Relaxed structures from a DFT study of interstitial Pt in Si3N4 (P63/m)

They can include metastable forms and reference structures, such as a clean host or a free molecule. Learned potentials proposed many of the starting structures, and made any amorphous part.

A periodic cell (N96PtSi72, charge +1, net moment 1 μB), relaxed in HSE06:
169
Lattice="0 -13.1593 0 11.3963 -6.5797 0 -3.7988 6.5797 11.6104" pbc="T T T"
N 8.614 -15.315 0.726
Si 5.376 -14.678 0.745
Si 10.032 -14.315 0.736
N 5.193 -12.955 0.738
N 1.364 -11.195 0.73
N 8.957 -11.204 0.724
Si -0.214 -10.487 0.73
Si 7.374 -10.488 0.737
N 0.006 -8.777 0.729
N 7.594 -8.775 0.72
N 4.82 -8.748 0.724
Si 1.594 -8.096 0.727
Si 9.184 -8.099 0.726
Si 6.22 -7.728 0.723
N 1.402 -6.374 0.724
N 9.002 -6.374 0.721
N 5.173 -4.605 0.719
Si 3.583 -3.91 0.725
N 1.013 -2.175 0.725
N 3.79 -2.195 0.729
Si 2.412 -1.153 0.731
N 10.374 -17.562 2.179
Si 7.809 -15.827 2.181
N 6.223 -15.128 2.184
N 2.389 -13.364 2.181
N 9.994 -13.364 2.181
Si 5.171 -12.007 2.19
Si 2.206 -11.64 2.18
Si 9.802 -11.642 2.182
N 3.796 -10.964 2.181
N 6.573 -10.988 2.184
Si 4.012 -9.251 2.174
N 2.43 -8.545 2.176
N 10.021 -8.55 2.174
N 6.195 -6.779 2.17
Si 1.374 -5.427 2.174
Si 8.976 -5.426 2.176
Si 6.008 -5.056 2.17
N -0.005 -4.387 2.172
N 2.778 -4.41 2.176
N 7.599 -4.382 2.168
Si 0.209 -2.673 2.177
N 8.617 -15.329 3.63
Si 5.387 -14.682 3.636
Si 10.021 -14.312 3.632
N 5.2 -12.96 3.636
N 1.374 -11.189 3.632
N 8.965 -11.194 3.63
Si -0.21 -10.486 3.629
Si 7.383 -10.488 3.632
N 0.004 -8.773 3.634
N 4.822 -8.751 3.621
N 7.599 -8.775 3.625
Si 1.593 -8.097 3.624
Si 9.189 -8.099 3.626
Si 6.224 -7.732 3.616
N 1.402 -6.375 3.625
N 9.006 -6.375 3.625
N 5.172 -4.611 3.622
Si 3.586 -3.912 3.624
N 1.021 -2.177 3.627
N 3.797 -2.198 3.637
Si 2.42 -1.154 3.63
Si 5.175 -12.011 5.083
Si 2.211 -11.639 5.08
N 3.801 -10.963 5.086
N 6.575 -10.991 5.082
Si 4.021 -9.251 5.069
N 2.438 -8.535 5.082
N -1.403 -6.785 5.081
N 6.202 -6.784 5.067
Si 1.364 -5.424 5.07
Si 8.984 -5.426 5.074
Si -1.595 -5.063 5.079
Si 6.019 -5.061 5.061
N -0.007 -4.382 5.076
N 2.781 -4.424 5.08
N 7.605 -4.385 5.077
Si 0.213 -2.672 5.076
Si 7.812 -2.67 5.081
N -1.365 -1.964 5.075
N 6.223 -1.974 5.087
N 2.393 -0.206 5.084
N -1.014 2.175 5.081
N 8.62 -15.327 6.532
N 5.198 -12.963 6.536
N 1.383 -11.177 6.535
N 8.962 -11.203 6.531
Si -0.21 -10.491 6.531
Si 7.385 -10.494 6.528
N 0.008 -8.776 6.544
N 4.846 -8.756 6.519
N 7.618 -8.788 6.518
Si 1.58 -8.081 6.51
Si 9.199 -8.096 6.524
Si -1.375 -7.73 6.532
Si 6.261 -7.739 6.507
N 1.357 -6.37 6.524
N 9.013 -6.374 6.524
N 5.187 -4.612 6.52
Si 3.597 -3.93 6.517
N 1.027 -2.186 6.532
N 3.792 -2.216 6.549
Si 5.385 -1.53 6.535
Si 2.422 -1.159 6.53
Si 6.048 -5.065 7.949
Si 5.177 -12.01 7.981
N 3.797 -10.957 7.987
N 6.567 -10.975 7.985
Si 4.037 -9.262 7.954
N 2.47 -8.443 7.997
N -1.406 -6.783 7.983
N 6.344 -6.784 7.957
Si 1.298 -5.444 7.985
Si -1.607 -5.064 7.982
N 2.802 -4.511 7.997
N -0.024 -4.367 7.98
N 7.611 -4.372 7.985
Si 0.206 -2.658 7.98
Si 7.816 -2.659 7.983
N -1.366 -1.953 7.98
N 6.219 -1.981 7.988
N 2.396 -0.206 7.982
Si -2.416 1.147 7.977
Si 2.205 1.514 7.982
N -1.015 2.164 7.98
Pt 3.798 -6.58 8.709
Si 7.391 -10.501 9.436
N -0.014 -8.787 9.431
N 7.621 -8.792 9.437
N 4.794 -8.648 9.42
Si -1.383 -7.726 9.439
Si 6.298 -7.715 9.431
N 5.126 -4.717 9.419
N -2.433 -4.626 9.436
N 1.03 -2.184 9.431
N 3.799 -2.202 9.429
Si -2.193 -1.516 9.434
Si 5.392 -1.513 9.434
Si 2.42 -1.149 9.435
N -2.394 0.204 9.433
N 5.2 0.207 9.435
N 1.377 1.982 9.428
Si -0.22 2.659 9.433
N -2.785 4.416 9.437
Si 1.549 -8.094 9.467
N 1.253 -6.375 9.459
Si 3.559 -3.897 9.462
Si 5.175 -12.001 10.886
N 6.569 -10.973 10.884
N 3.804 -10.944 10.867
Si 4 -9.23 10.9
N 2.409 -8.547 10.896
N -1.417 -6.785 10.893
N 6.24 -6.789 10.892
Si 1.335 -5.42 10.909
Si -1.603 -5.064 10.892
Si 6.016 -5.078 10.906
N -0.022 -4.371 10.899
N 2.75 -4.403 10.897
N 7.588 -4.383 10.873
Si 0.211 -2.665 10.889
Si 7.806 -2.668 10.885
N -1.366 -1.957 10.885
N 6.213 -1.982 10.882
N 2.399 -0.196 10.88
Si -2.425 1.151 10.884
Si 2.211 1.53 10.881
N -1.023 2.168 10.884

A periodic cell (N96PtSi72), relaxed in HSE06:
169
Lattice="0 -13.1593 0 11.3963 -6.5797 0 -3.7988 6.5797 11.6104" pbc="T T T"
N 8.615 -15.328 0.727
Si 5.383 -14.681 0.727
Si 10.022 -14.316 0.727
N 5.21 -12.957 0.727
N 1.367 -11.198 0.724
N 8.966 -11.194 0.727
Si -0.213 -10.485 0.724
Si 7.386 -10.481 0.727
N 0.005 -8.77 0.726
N 7.592 -8.77 0.726
N 4.795 -8.727 0.726
Si 1.616 -8.126 0.726
Si 9.186 -8.101 0.724
Si 6.229 -7.696 0.726
Pt 3.798 -6.579 0.726
N 1.441 -6.369 0.726
N 9.014 -6.376 0.724
N 5.16 -4.643 0.726
Si 3.55 -3.917 0.726
N 1.014 -2.165 0.724
N 3.799 -2.2 0.726
Si 2.422 -1.153 0.724
N 10.373 -17.563 2.174
Si 7.808 -15.828 2.177
N 6.22 -15.134 2.176
N 2.396 -13.362 2.174
N 9.996 -13.365 2.177
Si 5.181 -12.008 2.177
Si 2.207 -11.637 2.175
Si 9.803 -11.642 2.177
N 3.803 -10.968 2.177
N 6.575 -10.979 2.176
Si 3.998 -9.254 2.199
N 2.377 -8.64 2.208
N 10.023 -8.554 2.174
N 6.293 -6.78 2.208
Si 1.383 -5.416 2.199
Si 8.974 -5.43 2.175
Si 6.014 -5.07 2.199
N -0.005 -4.39 2.177
N 7.597 -4.381 2.177
N 2.725 -4.319 2.208
Si 0.214 -2.672 2.175
N 8.61 -15.326 3.628
Si 5.393 -14.675 3.63
Si 10.012 -14.311 3.631
N 5.214 -12.953 3.628
N 1.366 -11.198 3.628
N 8.968 -11.199 3.628
Si -0.217 -10.491 3.626
Si 7.387 -10.493 3.631
N -0.014 -8.776 3.64
N 7.607 -8.783 3.64
N 4.82 -8.741 3.633
Si 1.575 -8.115 3.643
Si 9.193 -8.102 3.626
Si 6.239 -7.737 3.643
N 1.416 -6.384 3.633
N 9.014 -6.377 3.628
N 5.16 -4.614 3.633
Si 3.581 -3.887 3.643
N 1.015 -2.164 3.628
N 3.803 -2.18 3.64
Si 2.419 -1.147 3.626
Si 5.176 -12.006 5.079
Si 2.207 -11.638 5.077
N 3.798 -10.963 5.077
N 6.577 -10.987 5.08
Si 4.011 -9.248 5.085
N 2.424 -8.552 5.09
N -1.407 -6.782 5.08
N 6.193 -6.784 5.09
Si 1.381 -5.429 5.085
Si 8.975 -5.429 5.077
Si -1.59 -5.06 5.08
Si 6.003 -5.062 5.085
N 0.002 -4.388 5.077
N 2.778 -4.403 5.09
N 7.595 -4.388 5.077
Si 0.214 -2.672 5.077
Si 7.809 -2.673 5.079
N -1.371 -1.972 5.077
N 6.226 -1.97 5.08
N 2.393 -0.201 5.077
N -1.023 2.173 5.077
N 8.618 -15.333 6.529
N 5.204 -12.956 6.529
N 1.37 -11.19 6.528
N 8.97 -11.188 6.529
Si -0.214 -10.486 6.524
Si 7.384 -10.487 6.53
N 0 -8.772 6.531
N 4.818 -8.753 6.536
N 7.597 -8.773 6.531
Si 1.589 -8.1 6.538
Si 9.187 -8.102 6.524
Si -1.378 -7.732 6.53
Si 6.22 -7.733 6.538
N 1.407 -6.376 6.536
N 9.005 -6.378 6.528
N 5.17 -4.61 6.536
Si 3.586 -3.906 6.538
N 1.02 -2.171 6.528
N 3.799 -2.194 6.531
Si 5.389 -1.521 6.53
Si 2.422 -1.152 6.524
Si 5.176 -12.009 7.98
N 3.795 -10.968 7.984
N 6.575 -10.987 7.978
Si 4.009 -9.254 7.986
N 2.427 -8.55 7.986
N -1.407 -6.78 7.979
N 6.19 -6.782 7.986
Si 1.377 -5.426 7.985
Si -1.592 -5.058 7.98
Si 6.009 -5.06 7.986
N -0.001 -4.383 7.984
N 2.778 -4.407 7.986
N 7.6 -4.388 7.985
Si 0.212 -2.668 7.978
Si 7.812 -2.672 7.98
N -1.375 -1.973 7.973
N 6.227 -1.972 7.979
N 2.395 -0.204 7.973
Si -2.417 1.15 7.978
Si 2.204 1.518 7.978
N -1.021 2.177 7.973
Si 7.38 -10.492 9.431
N 0.004 -8.759 9.421
N 7.583 -8.777 9.421
N 4.811 -8.747 9.436
Si 1.593 -8.095 9.435
Si -1.38 -7.726 9.431
Si 6.213 -7.732 9.435
N 1.415 -6.373 9.436
N -2.433 -4.619 9.43
N 5.169 -4.619 9.436
Si 3.588 -3.913 9.435
N 1.021 -2.161 9.43
N 3.808 -2.204 9.421
Si -2.223 -1.535 9.419
Si 5.395 -1.522 9.431
Si 2.441 -1.158 9.419
N -2.383 0.196 9.43
N 5.216 0.203 9.43
N 1.36 1.965 9.43
Si -0.218 2.693 9.419
N -2.784 4.416 9.43
Si 5.175 -12.009 10.883
N 3.798 -10.961 10.885
N 6.574 -10.983 10.884
Si 4.01 -9.249 10.887
N 2.421 -8.555 10.888
N -1.403 -6.782 10.884
N 6.197 -6.785 10.888
Si 1.382 -5.428 10.887
Si -1.592 -5.058 10.883
Si 6.004 -5.062 10.887
N 0.005 -4.389 10.885
N 2.777 -4.4 10.888
N 7.593 -4.39 10.885
Si 0.199 -2.674 10.864
Si 7.812 -2.672 10.883
N -1.421 -2.06 10.855
N 6.224 -1.974 10.884
N 2.494 -0.201 10.855
Si -2.416 1.164 10.864
Si 2.216 1.51 10.864
N -1.074 2.261 10.854

A periodic cell (N96PtSi72, charge -2), relaxed in HSE06:
169
Lattice="0 -13.1593 0 11.3963 -6.5797 0 -3.7988 6.5797 11.6104" pbc="T T T"
N 8.632 -15.338 0.723
Si 5.381 -14.7 0.724
Si 10.039 -14.308 0.725
N 5.193 -12.967 0.722
N 1.358 -11.198 0.738
N 8.967 -11.174 0.722
Si -0.222 -10.495 0.729
Si 7.371 -10.471 0.724
N 4.795 -8.723 0.732
Si 1.587 -8.099 0.724
Si 9.199 -8.105 0.729
Si 6.22 -7.736 0.724
N 1.444 -6.371 0.732
N 9.018 -6.385 0.738
N 5.157 -4.645 0.732
Si 3.589 -3.905 0.724
N 1.02 -2.157 0.738
Si 2.419 -1.14 0.729
N 0.004 -8.786 0.751
N 7.606 -8.763 0.751
N 3.786 -2.191 0.751
N 10.371 -17.569 2.186
Si 7.814 -15.827 2.171
N 6.227 -15.128 2.184
N 2.392 -13.357 2.186
N 9.987 -13.362 2.184
Si 5.179 -12.014 2.17
Si 2.208 -11.635 2.178
Si 9.799 -11.638 2.171
N 3.801 -10.966 2.181
N 6.578 -10.989 2.184
Si 4.007 -9.249 2.177
N 2.421 -8.555 2.179
N 10.029 -8.553 2.186
N 6.198 -6.785 2.179
Si 1.383 -5.426 2.177
Si 8.972 -5.43 2.178
Si 6.006 -5.064 2.177
N -0.001 -4.389 2.181
N 2.777 -4.399 2.179
N 7.596 -4.384 2.181
Si 0.216 -2.674 2.178
N 8.619 -15.333 3.627
Si 5.392 -14.68 3.629
Si 10.017 -14.309 3.629
N 5.204 -12.957 3.627
N 1.37 -11.188 3.631
N 8.969 -11.188 3.627
Si -0.215 -10.484 3.63
Si 7.383 -10.49 3.629
N -0.001 -8.77 3.629
N 7.595 -8.776 3.629
N 4.816 -8.75 3.628
Si 1.59 -8.1 3.627
Si 9.186 -8.104 3.63
Si 6.22 -7.732 3.627
N 1.41 -6.376 3.628
N 9.004 -6.379 3.631
N 5.169 -4.613 3.628
Si 3.586 -3.907 3.627
N 1.022 -2.172 3.631
N 3.802 -2.194 3.629
Si 2.425 -1.152 3.63
Si 5.172 -12.009 5.079
Si 2.206 -11.642 5.082
N 3.796 -10.963 5.076
N 6.572 -10.991 5.074
Si 4.014 -9.246 5.086
N 2.426 -8.548 5.072
N -1.408 -6.777 5.074
N 6.19 -6.784 5.072
Si 1.382 -5.433 5.086
Si 8.979 -5.428 5.082
Si -1.59 -5.055 5.08
Si 6 -5.06 5.086
N 0.004 -4.386 5.076
N 2.78 -4.407 5.072
N 7.596 -4.39 5.076
Si 0.21 -2.669 5.082
Si 7.813 -2.676 5.08
N -1.377 -1.976 5.078
N 6.231 -1.972 5.074
N 2.399 -0.204 5.078
N -1.023 2.18 5.078
N 8.617 -15.318 6.52
N 5.218 -12.964 6.52
N 1.357 -11.224 6.527
N 8.956 -11.197 6.52
Si -0.211 -10.485 6.534
Si 7.376 -10.495 6.53
N -0.014 -8.771 6.506
N 4.833 -8.758 6.534
N 7.602 -8.786 6.506
Si 1.582 -8.12 6.532
Si 9.185 -8.099 6.534
Si -1.381 -7.72 6.53
Si 6.241 -7.729 6.532
N 1.395 -6.386 6.534
N 9.042 -6.372 6.526
N 5.167 -4.595 6.534
Si 3.573 -3.89 6.532
N 3.807 -2.183 6.506
N 0.997 -2.143 6.526
Si 5.401 -1.524 6.53
Si 2.421 -1.155 6.534
N 2.378 -8.702 7.929
N 6.347 -6.75 7.93
N 2.671 -4.288 7.929
Si 5.181 -12.039 7.988
N 3.796 -11.016 7.955
N 6.577 -11.008 7.975
Si 4.008 -9.299 7.973
N -1.426 -6.772 7.975
Si 1.339 -5.401 7.973
Si -1.62 -5.048 7.988
Si 6.049 -5.039 7.973
N -0.043 -4.359 7.955
N 7.642 -4.364 7.955
Si 0.19 -2.654 7.985
Si 7.834 -2.653 7.989
N -1.403 -1.965 7.99
N 6.244 -1.959 7.975
N 2.403 -0.233 7.99
Si -2.394 1.162 7.985
Si 2.203 1.492 7.985
N -1 2.197 7.99
Si 7.337 -10.428 9.434
N 4.892 -8.994 9.433
N 0.085 -8.734 9.434
N 7.522 -8.72 9.434
Si 1.771 -7.995 9.433
Si -1.302 -7.72 9.434
Si 6.041 -7.629 9.434
Pt 3.799 -6.579 9.434
N 1.157 -6.32 9.433
N -2.462 -4.584 9.434
N 5.344 -4.423 9.434
Si 3.586 -4.117 9.434
N 3.79 -2.287 9.434
N 0.983 -2.149 9.434
Si 5.362 -1.592 9.434
Si -2.273 -1.51 9.434
Si 2.444 -1.214 9.434
N -2.353 0.223 9.434
N 5.2 0.159 9.434
N 1.37 1.926 9.434
Si -0.171 2.724 9.434
N -2.738 4.423 9.434
Si 5.182 -12.039 10.88
N 3.797 -11.017 10.913
N 6.577 -11.008 10.894
Si 4.008 -9.299 10.894
N 2.378 -8.702 10.938
N -1.426 -6.772 10.894
N 6.348 -6.749 10.937
Si 1.338 -5.401 10.894
Si -1.62 -5.048 10.88
Si 6.05 -5.039 10.894
N -0.043 -4.359 10.914
N 7.642 -4.363 10.914
N 2.671 -4.288 10.938
Si 0.19 -2.654 10.884
Si 7.834 -2.653 10.88
N -1.403 -1.965 10.878
N 6.244 -1.959 10.894
N 2.403 -0.233 10.878
Si -2.394 1.162 10.884
Si 2.204 1.492 10.884
N -1 2.197 10.878

A periodic cell (N96PtSi72, charge +1, net moment 1 μB), relaxed in DD-r2SCAN (24.8% exact exchange):
169
Lattice="0 -13.1054 0 11.3496 -6.5527 0 -3.7832 6.5527 11.5686" pbc="T T T"
N 8.576 -15.254 0.723
Si 5.354 -14.615 0.741
Si 9.988 -14.258 0.732
N 5.172 -12.9 0.735
N 1.361 -11.15 0.728
N 8.923 -11.16 0.72
Si -0.211 -10.445 0.728
Si 7.347 -10.446 0.733
N 0.005 -8.741 0.726
N 4.798 -8.714 0.722
N 7.563 -8.74 0.718
Si 1.586 -8.061 0.725
Si 9.145 -8.064 0.724
Si 6.192 -7.698 0.721
N 1.396 -6.346 0.722
N 8.965 -6.345 0.719
N 5.153 -4.587 0.717
Si 3.571 -3.894 0.723
N 1.007 -2.168 0.723
N 3.775 -2.186 0.726
Si 2.4 -1.151 0.729
N 10.333 -17.489 2.171
Si 7.774 -15.762 2.173
N 6.195 -15.065 2.176
N 2.379 -13.312 2.173
N 9.952 -13.311 2.172
Si 5.151 -11.956 2.181
Si 2.198 -11.595 2.172
Si 9.763 -11.597 2.173
N 3.78 -10.92 2.173
N 6.548 -10.942 2.176
Si 3.993 -9.213 2.166
N 2.417 -8.51 2.169
N 9.978 -8.514 2.166
N 6.17 -6.754 2.163
Si 1.37 -5.403 2.167
Si 8.94 -5.401 2.168
Si 5.985 -5.038 2.163
N -0.006 -4.369 2.165
N 2.768 -4.391 2.169
N 7.567 -4.364 2.161
Si 0.205 -2.662 2.169
N 8.58 -15.267 3.617
Si 5.364 -14.62 3.623
Si 9.978 -14.256 3.618
N 5.179 -12.904 3.622
N 1.37 -11.145 3.619
N 8.931 -11.149 3.616
Si -0.207 -10.444 3.616
Si 7.355 -10.446 3.619
N 0.004 -8.737 3.621
N 4.8 -8.716 3.609
N 7.568 -8.739 3.612
Si 1.585 -8.061 3.612
Si 9.151 -8.063 3.613
Si 6.197 -7.702 3.604
N 1.396 -6.347 3.613
N 8.969 -6.347 3.612
N 5.153 -4.593 3.61
Si 3.574 -3.897 3.612
N 1.015 -2.17 3.614
N 3.781 -2.189 3.624
Si 2.408 -1.152 3.617
Si 5.995 -5.043 5.045
Si 5.156 -11.96 5.065
Si 2.203 -11.594 5.062
N 3.785 -10.918 5.068
N 6.55 -10.944 5.063
Si 4.001 -9.212 5.052
N 2.425 -8.499 5.065
N -1.397 -6.76 5.063
N 6.176 -6.759 5.051
Si 1.36 -5.4 5.053
Si 8.948 -5.402 5.057
Si -1.587 -5.045 5.061
N -0.007 -4.365 5.059
N 2.772 -4.405 5.063
N 7.573 -4.367 5.059
Si 0.209 -2.661 5.058
Si 7.777 -2.659 5.062
N -1.362 -1.956 5.057
N 6.195 -1.966 5.068
N 2.384 -0.208 5.066
N -1.008 2.168 5.062
N 8.582 -15.266 6.508
N 5.176 -12.908 6.512
N 8.927 -11.158 6.507
N 1.379 -11.133 6.511
Si 7.357 -10.452 6.504
Si -0.206 -10.448 6.507
N 7.586 -8.751 6.495
N 0.007 -8.74 6.52
N 4.823 -8.721 6.498
Si 9.16 -8.06 6.501
Si 1.573 -8.047 6.489
Si -1.372 -7.701 6.508
Si 6.233 -7.709 6.485
N 1.353 -6.341 6.503
N 8.976 -6.346 6.501
N 5.167 -4.596 6.499
Si 3.583 -3.913 6.495
N 1.02 -2.178 6.509
N 3.777 -2.206 6.526
Si 5.362 -1.522 6.511
Si 2.41 -1.156 6.507
Si 4.017 -9.228 7.927
N 6.314 -6.758 7.931
Si 6.028 -5.044 7.922
Si -2.403 1.144 7.949
Si 5.158 -11.96 7.953
N 3.781 -10.915 7.958
N 6.542 -10.93 7.956
N 2.455 -8.414 7.97
N -1.401 -6.758 7.955
Si 1.292 -5.416 7.956
Si -1.601 -5.046 7.953
N 2.788 -4.486 7.969
N 7.583 -4.354 7.957
N -0.027 -4.348 7.951
Si 0.202 -2.647 7.952
Si 7.782 -2.647 7.954
N 6.192 -1.972 7.959
N -1.363 -1.944 7.952
N 2.385 -0.208 7.953
Si 2.196 1.505 7.954
N -1.008 2.156 7.951
Pt 3.782 -6.553 8.677
Si 7.363 -10.459 9.402
N -0.018 -8.752 9.397
N 7.592 -8.758 9.403
N 4.777 -8.62 9.384
Si 1.537 -8.061 9.432
Si -1.382 -7.697 9.405
Si 6.273 -7.689 9.398
N 1.251 -6.347 9.423
N 5.11 -4.691 9.384
N -2.422 -4.609 9.402
Si 3.548 -3.878 9.427
N 1.023 -2.176 9.398
N 3.783 -2.191 9.396
Si -2.183 -1.507 9.4
Si 5.369 -1.505 9.4
Si 2.407 -1.145 9.401
N -2.384 0.205 9.399
N 5.18 0.208 9.401
N 1.373 1.972 9.395
Si -0.217 2.647 9.4
N -2.777 4.397 9.403
Si 5.155 -11.95 10.847
N 3.788 -10.899 10.828
N 6.544 -10.928 10.845
N 7.558 -4.366 10.834
Si 0.208 -2.654 10.85
Si 7.771 -2.657 10.846
N 6.186 -1.973 10.843
N -1.362 -1.948 10.846
N 2.388 -0.198 10.841
Si -2.413 1.148 10.846
Si 2.203 1.521 10.843
N -1.017 2.16 10.846
Si 3.981 -9.192 10.859
N 2.398 -8.51 10.855
N -1.411 -6.76 10.853
N 6.212 -6.764 10.851
Si 1.332 -5.397 10.868
Si 5.992 -5.059 10.865
Si -1.595 -5.045 10.853
N -0.021 -4.354 10.859
N 2.742 -4.385 10.856

A periodic cell (N96PtSi72), relaxed in DD-r2SCAN (24.8% exact exchange):
169
Lattice="0 -13.1054 0 11.3496 -6.5527 0 -3.7832 6.5527 11.5686" pbc="T T T"
N 8.578 -15.265 0.725
Si 5.361 -14.619 0.725
Si 9.979 -14.258 0.725
N 5.189 -12.902 0.725
N 1.364 -11.154 0.722
N 8.93 -11.149 0.725
Si -0.209 -10.443 0.722
Si 7.358 -10.44 0.725
N 0.003 -8.735 0.724
N 4.777 -8.7 0.724
N 7.562 -8.735 0.724
Si 1.605 -8.09 0.724
Si 9.147 -8.065 0.722
Si 6.202 -7.67 0.724
Pt 3.783 -6.552 0.724
N 1.426 -6.341 0.724
N 8.977 -6.347 0.722
N 5.144 -4.618 0.724
Si 3.54 -3.899 0.724
N 1.007 -2.157 0.722
N 3.783 -2.189 0.724
Si 2.409 -1.151 0.722
N 10.333 -17.49 2.167
Si 7.774 -15.762 2.17
N 6.193 -15.071 2.17
N 2.385 -13.31 2.168
N 9.955 -13.312 2.17
Si 5.161 -11.958 2.17
Si 2.198 -11.594 2.169
Si 9.762 -11.597 2.17
N 3.787 -10.926 2.17
N 6.55 -10.934 2.17
Si 3.98 -9.219 2.19
N 2.367 -8.601 2.198
N 9.979 -8.517 2.168
N 6.264 -6.754 2.198
Si 1.375 -5.39 2.19
Si 8.94 -5.405 2.169
Si 5.993 -5.049 2.19
N -0.007 -4.37 2.17
N 7.567 -4.362 2.17
N 2.716 -4.303 2.198
Si 0.21 -2.66 2.169
N 8.573 -15.265 3.616
Si 5.369 -14.613 3.618
Si 9.969 -14.254 3.618
N 5.192 -12.898 3.616
N 1.363 -11.153 3.616
N 8.932 -11.154 3.616
Si -0.213 -10.448 3.614
Si 7.358 -10.45 3.618
N -0.013 -8.74 3.627
N 4.797 -8.707 3.619
N 7.574 -8.747 3.627
Si 1.569 -8.078 3.629
Si 9.154 -8.066 3.614
Si 6.21 -7.707 3.629
N 1.409 -6.354 3.619
N 8.976 -6.348 3.616
N 5.141 -4.597 3.619
Si 3.568 -3.873 3.629
N 1.008 -2.157 3.616
N 3.787 -2.172 3.627
Si 2.407 -1.145 3.614
Si 5.156 -11.955 5.062
Si 2.198 -11.593 5.06
N 3.782 -10.918 5.06
N 6.551 -10.941 5.063
Si 3.991 -9.21 5.067
N 2.411 -8.515 5.071
N -1.402 -6.757 5.063
N 6.167 -6.759 5.071
Si 1.377 -5.405 5.067
Si 8.94 -5.405 5.06
Si -1.583 -5.042 5.062
Si 5.979 -5.044 5.067
N 0.002 -4.37 5.06
N 2.769 -4.384 5.071
N 7.563 -4.37 5.06
Si 0.21 -2.661 5.06
Si 7.774 -2.662 5.062
N -1.368 -1.963 5.06
N 6.198 -1.961 5.063
N 2.383 -0.202 5.06
N -1.017 2.165 5.06
N 8.58 -15.272 6.506
N 5.182 -12.901 6.506
N 1.366 -11.145 6.506
N 8.935 -11.144 6.506
Si -0.211 -10.443 6.502
Si 7.356 -10.444 6.507
N -0.001 -8.737 6.508
N 4.796 -8.718 6.512
N 7.565 -8.737 6.508
Si 1.582 -8.064 6.514
Si 9.148 -8.066 6.502
Si -1.375 -7.702 6.507
Si 6.192 -7.703 6.514
N 1.401 -6.348 6.512
N 8.968 -6.349 6.506
N 5.151 -4.593 6.512
Si 3.574 -3.891 6.514
N 1.014 -2.164 6.506
N 3.783 -2.185 6.508
Si 5.366 -1.512 6.507
Si 2.41 -1.149 6.502
N -1.372 -1.963 7.946
N 2.385 -0.206 7.946
N -1.015 2.169 7.946
Si 5.156 -11.958 7.952
N 3.78 -10.923 7.956
N 6.55 -10.941 7.951
Si 3.99 -9.215 7.957
N 2.414 -8.514 7.957
N -1.401 -6.755 7.951
N 6.165 -6.757 7.957
Si 1.373 -5.401 7.957
Si -1.585 -5.04 7.952
Si 5.984 -5.042 7.957
N -0.001 -4.365 7.956
N 2.768 -4.388 7.957
N 7.569 -4.37 7.956
Si 0.208 -2.657 7.95
Si 7.776 -2.661 7.952
N 6.199 -1.963 7.951
Si -2.406 1.147 7.95
Si 2.195 1.509 7.95
Si 7.353 -10.449 9.398
N 0.003 -8.724 9.388
N 4.789 -8.713 9.402
N 7.553 -8.74 9.389
Si 1.585 -8.06 9.401
Si -1.377 -7.697 9.398
Si 6.186 -7.702 9.401
N 1.409 -6.345 9.402
N -2.421 -4.601 9.397
N 5.149 -4.601 9.402
Si 3.576 -3.897 9.401
N 1.014 -2.154 9.398
N 3.792 -2.194 9.389
Si -2.214 -1.526 9.388
Si 5.371 -1.513 9.398
Si 2.427 -1.154 9.388
N -2.374 0.198 9.398
N 5.194 0.204 9.397
N 1.357 1.956 9.398
Si -0.216 2.68 9.388
N -2.775 4.396 9.397
Si 5.157 -11.958 10.844
N 3.784 -10.915 10.846
N 6.55 -10.937 10.845
Si 3.991 -9.209 10.848
N 2.409 -8.519 10.849
N -1.398 -6.757 10.845
N 6.171 -6.759 10.849
Si 1.378 -5.405 10.848
Si -1.586 -5.041 10.845
Si 5.979 -5.044 10.848
N 0.004 -4.373 10.846
N 2.767 -4.381 10.849
N 7.559 -4.37 10.846
Si 0.196 -2.666 10.827
Si 7.776 -2.66 10.845
N -1.416 -2.048 10.818
N 6.195 -1.964 10.845
N 2.481 -0.202 10.818
Si -2.408 1.162 10.827
Si 2.21 1.504 10.827
N -1.067 2.25 10.818
